Relaxed structures: R-3 BaSnF6(11-20) on P63/mmc MoTe2(0001)

3 cells of BaSnF6(11-20) on 8 of MoTe2(0001), with [0001] along [11-20]; the film is strained by −3.1% and −3.1% in the plane and +1.8% along its normal. The learned potential PET-MAD placed the film on the substrate, for up to three pairs of terminations. DFT then relaxed up to 6 Å on each side of the interface, with the rest of the substrate held and the rest of the film rigid, and the same atoms of each slab alone.

The interface (15 Ba, 90 F, 32 Mo, 15 Sn and 64 Te atoms), relaxed in r2SCAN+rVV10:
216
Lattice="7.0916 0 0 0 12.2831 0 0 0 60.48" pbc="T T F"
Te 1.768 1.024 7.451
Te 5.314 1.024 7.451
Te 3.541 4.094 7.451
Te 7.087 4.094 7.451
Te 1.768 7.165 7.451
Te 5.314 7.165 7.451
Te 3.541 10.236 7.451
Te 7.087 10.236 7.451
Mo 3.539 2.048 9.241
Mo 7.085 2.048 9.241
Mo 1.766 5.119 9.241
Mo 5.312 5.119 9.241
Mo 3.539 8.19 9.241
Mo 7.085 8.19 9.241
Mo 1.766 11.26 9.241
Mo 5.312 11.26 9.241
Te 1.767 1.024 11.035
Te 5.313 1.024 11.035
Te 3.54 4.094 11.035
Te 7.086 4.094 11.035
Te 1.767 7.165 11.035
Te 5.313 7.165 11.035
Te 3.54 10.236 11.035
Te 7.086 10.236 11.035
Te 0 2.047 14.513
Te 3.546 2.047 14.513
Te 1.773 5.118 14.513
Te 5.319 5.118 14.513
Te 0 8.189 14.513
Te 3.546 8.189 14.513
Te 1.773 11.259 14.513
Te 5.319 11.259 14.513
Mo 1.773 1.024 16.308
Mo 5.319 1.024 16.308
Mo 0 4.094 16.308
Mo 3.546 4.094 16.308
Mo 1.773 7.165 16.308
Mo 5.319 7.165 16.308
Mo 0 10.236 16.308
Mo 3.546 10.236 16.308
Te 0 2.047 18.103
Te 3.546 2.047 18.103
Te 1.773 5.118 18.103
Te 5.319 5.118 18.103
Te 0 8.189 18.103
Te 3.546 8.189 18.103
Te 1.773 11.259 18.103
Te 5.319 11.259 18.103
Te 1.773 1.024 21.632
Te 5.319 1.024 21.632
Te 0 4.094 21.632
Te 3.546 4.094 21.632
Te 1.773 7.165 21.632
Te 5.319 7.165 21.632
Te 0 10.236 21.632
Te 3.546 10.236 21.632
Mo 0 2.047 23.428
Mo 3.546 2.047 23.428
Mo 1.773 5.118 23.428
Mo 5.319 5.118 23.428
Mo 0 8.189 23.428
Mo 3.546 8.189 23.428
Mo 1.773 11.259 23.428
Mo 5.319 11.259 23.428
Te 1.773 1.024 25.223
Te 5.319 1.024 25.223
Te 0 4.094 25.223
Te 3.546 4.094 25.223
Te 1.773 7.165 25.223
Te 5.319 7.165 25.223
Te 0 10.236 25.223
Te 3.546 10.236 25.223
Te 3.513 2.027 28.717
Te 7.057 2.022 28.712
Te 1.727 5.095 28.722
Te 5.27 5.097 28.723
Te 3.502 8.164 28.728
Te 7.045 8.16 28.724
Te 1.742 11.23 28.718
Te 5.285 11.233 28.719
Mo 1.74 0.999 30.504
Mo 5.288 1 30.51
Mo 3.5 4.071 30.518
Mo 7.042 4.066 30.509
Mo 1.725 7.14 30.519
Mo 5.27 7.139 30.523
Mo 3.512 10.213 30.517
Mo 7.057 10.21 30.513
Te 3.509 2.016 32.293
Te 7.065 2.019 32.301
Te 1.709 5.083 32.295
Te 5.275 5.088 32.316
Te 3.496 8.168 32.319
Te 7.041 8.164 32.303
Te 1.739 11.241 32.306
Te 5.291 11.24 32.3
F 5.247 1.407 35.076
F 3.003 5.553 35.111
F 0.508 9.69 35.089
F 0.363 6.857 35.447
F 2.631 2.78 35.488
F 4.961 10.959 35.541
F 2.665 0.204 35.989
F 0.366 4.297 35.989
F 5.076 8.383 35.988
Sn 3.905 1.676 36.472
Sn 1.611 5.765 36.474
Sn 6.266 9.878 36.507
Ba 0.363 1.721 36.634
Ba 5.164 5.817 36.644
Ba 2.721 9.902 36.643
F 5.094 3.192 36.967
F 2.758 7.294 37.017
F 0.344 11.393 37.036
F 5.078 0.584 37.629
F 2.766 4.665 37.632
F 0.361 8.76 37.621
F 2.726 1.979 38.045
F 0.412 6.076 38.034
F 5.082 10.152 38.078
F 0.363 3.392 38.761
F 5.105 7.481 38.77
F 2.726 11.577 38.763
F 0.331 0.76 39.235
F 5.07 4.849 39.226
F 2.694 8.942 39.232
F 5.048 2.259 39.817
F 2.689 6.349 39.823
F 0.321 10.445 39.819
Ba 2.722 3.714 40.248
Sn 6.266 3.719 40.302
Ba 0.36 7.806 40.254
Sn 3.903 7.814 40.3
Sn 1.537 11.909 40.3
Ba 5.083 11.905 40.253
F 2.763 1.087 40.755
F 0.4 5.181 40.755
F 5.127 9.275 40.755
F 0.397 2.612 41.365
F 5.125 6.706 41.365
F 2.761 10.8 41.365
F 5.061 4.064 41.813
F 2.697 8.159 41.813
F 0.333 12.253 41.813
F 5.112 1.338 42.481
F 2.748 5.432 42.481
F 0.384 9.527 42.481
F 2.683 2.789 42.929
F 0.319 6.883 42.929
F 5.047 10.978 42.929
F 2.682 0.218 43.539
F 0.318 4.313 43.539
F 5.046 8.407 43.539
Ba 0.358 1.674 44.011
Sn 3.904 1.677 44.01
Sn 1.54 5.771 44.01
Ba 5.085 5.768 44.011
Ba 2.721 9.863 44.011
Sn 6.268 9.865 44.01
F 5.127 3.134 44.48
F 2.763 7.228 44.48
F 0.4 11.322 44.48
F 5.125 0.565 45.09
F 2.761 4.659 45.09
F 0.397 8.753 45.09
F 2.697 2.017 45.538
F 0.333 6.112 45.538
F 5.061 10.206 45.538
F 0.384 3.385 46.206
F 5.112 7.479 46.206
F 2.748 11.574 46.206
F 0.319 0.742 46.654
F 5.047 4.836 46.654
F 2.683 8.93 46.654
F 5.046 2.265 47.265
F 2.682 6.36 47.265
F 0.318 10.454 47.265
Sn 6.271 3.729 47.719
Sn 3.907 7.824 47.719
Sn 1.543 11.918 47.719
Ba 2.722 3.734 47.798
Ba 0.358 7.828 47.798
Ba 5.086 11.923 47.798
F 2.758 1.096 48.216
F 0.394 5.19 48.216
F 5.122 9.285 48.216
F 0.382 2.592 48.789
F 5.109 6.687 48.789
F 2.745 10.781 48.789
F 5.075 4.05 49.257
F 2.712 8.144 49.257
F 0.348 12.239 49.257
F 5.057 1.374 50.032
F 2.693 5.468 50.032
F 0.329 9.562 50.032
F 2.718 2.781 50.45
F 0.354 6.875 50.45
F 5.082 10.97 50.45
F 2.722 0.16 51.058
F 0.358 4.254 51.058
F 5.086 8.349 51.058
Ba 0.33 1.631 51.376
Ba 5.058 5.725 51.376
Ba 2.694 9.819 51.376
Sn 3.878 1.681 51.62
Sn 1.514 5.776 51.62
Sn 6.242 9.87 51.62
F 5.11 3.17 52.075
F 2.746 7.265 52.075
F 0.382 11.359 52.075
F 5.166 0.619 52.63
F 2.802 4.714 52.63
F 0.438 8.808 52.63
F 2.509 1.891 53.001
F 0.145 5.986 53.001
F 4.873 10.08 53.001

The strained slab of R-3 BaSnF6(11-20) alone (15 Ba, 90 F and 15 Sn atoms), relaxed in r2SCAN+rVV10:
120
Lattice="7.0916 0 0 0 12.2831 0 0 0 32" pbc="T T F"
F 5.243 1.441 7.034
F 2.879 5.534 7.034
F 0.515 9.629 7.034
F 2.606 2.729 7.421
F 0.242 6.822 7.421
F 4.97 10.916 7.42
F 2.663 0.172 7.97
F 0.299 4.267 7.97
F 5.027 8.361 7.97
Sn 3.891 1.661 8.424
Sn 1.527 5.755 8.424
Sn 6.255 9.85 8.424
Ba 0.344 1.707 8.642
Ba 5.072 5.801 8.642
Ba 2.708 9.896 8.642
F 5.053 3.183 8.964
F 2.689 7.277 8.964
F 0.325 11.372 8.964
F 5.059 0.566 9.583
F 2.695 4.659 9.583
F 0.331 8.754 9.583
F 2.712 1.97 10.003
F 0.348 6.064 10.004
F 5.076 10.157 10.004
F 0.334 3.378 10.757
F 5.062 7.472 10.756
F 2.698 11.566 10.757
F 0.303 0.741 11.219
F 5.031 4.835 11.219
F 2.667 8.929 11.219
F 5.021 2.242 11.803
F 2.657 6.336 11.803
F 0.293 10.431 11.803
Ba 2.69 3.698 12.229
Ba 0.326 7.793 12.229
Ba 5.054 11.887 12.229
Sn 6.234 3.705 12.295
Sn 3.87 7.799 12.295
Sn 1.506 11.893 12.295
F 2.732 1.072 12.746
F 0.368 5.167 12.746
F 5.096 9.261 12.746
F 0.365 2.598 13.356
F 5.093 6.692 13.356
F 2.729 10.786 13.356
F 5.029 4.05 13.804
F 2.665 8.145 13.804
F 0.301 12.239 13.804
F 5.081 1.324 14.472
F 2.717 5.418 14.472
F 0.353 9.512 14.472
F 2.651 2.775 14.921
F 0.287 6.869 14.921
F 5.015 10.963 14.921
F 2.651 0.204 15.531
F 0.287 4.298 15.531
F 5.014 8.393 15.531
Ba 0.326 1.66 16.002
Sn 3.872 1.662 16.001
Sn 1.508 5.757 16.001
Ba 5.054 5.754 16.002
Ba 2.69 9.848 16.002
Sn 6.236 9.851 16.001
F 5.096 3.119 16.471
F 2.732 7.214 16.471
F 0.368 11.308 16.471
F 5.093 0.55 17.081
F 2.729 4.645 17.081
F 0.365 8.739 17.081
F 2.665 2.003 17.529
F 0.301 6.098 17.529
F 5.029 10.192 17.529
F 0.353 3.371 18.197
F 5.081 7.465 18.197
F 2.717 11.56 18.197
F 0.287 0.728 18.646
F 5.015 4.822 18.646
F 2.651 8.916 18.646
F 5.014 2.251 19.256
F 2.651 6.346 19.256
F 0.287 10.44 19.256
Sn 6.239 3.715 19.71
Sn 3.875 7.81 19.71
Sn 1.511 11.904 19.71
Ba 2.69 3.72 19.79
Ba 0.326 7.814 19.79
Ba 5.054 11.909 19.79
F 2.727 1.082 20.207
F 0.363 5.176 20.207
F 5.091 9.271 20.207
F 0.35 2.578 20.78
F 5.078 6.673 20.78
F 2.714 10.767 20.78
F 5.044 4.036 21.248
F 2.68 8.13 21.248
F 0.316 12.225 21.248
F 5.026 1.359 22.023
F 2.662 5.454 22.023
F 0.298 9.548 22.023
F 2.687 2.767 22.442
F 0.323 6.861 22.442
F 5.05 10.955 22.442
F 2.69 0.146 23.05
F 0.327 4.24 23.05
F 5.054 8.335 23.05
Ba 0.299 1.616 23.367
Ba 5.026 5.711 23.367
Ba 2.662 9.805 23.367
Sn 3.847 1.667 23.612
Sn 1.483 5.762 23.612
Sn 6.211 9.856 23.612
F 5.079 3.156 24.067
F 2.715 7.25 24.067
F 0.351 11.345 24.067
F 5.135 0.605 24.621
F 2.771 4.699 24.621
F 0.407 8.794 24.621
F 2.478 1.877 24.993
F 0.114 5.971 24.993
F 4.842 10.066 24.993
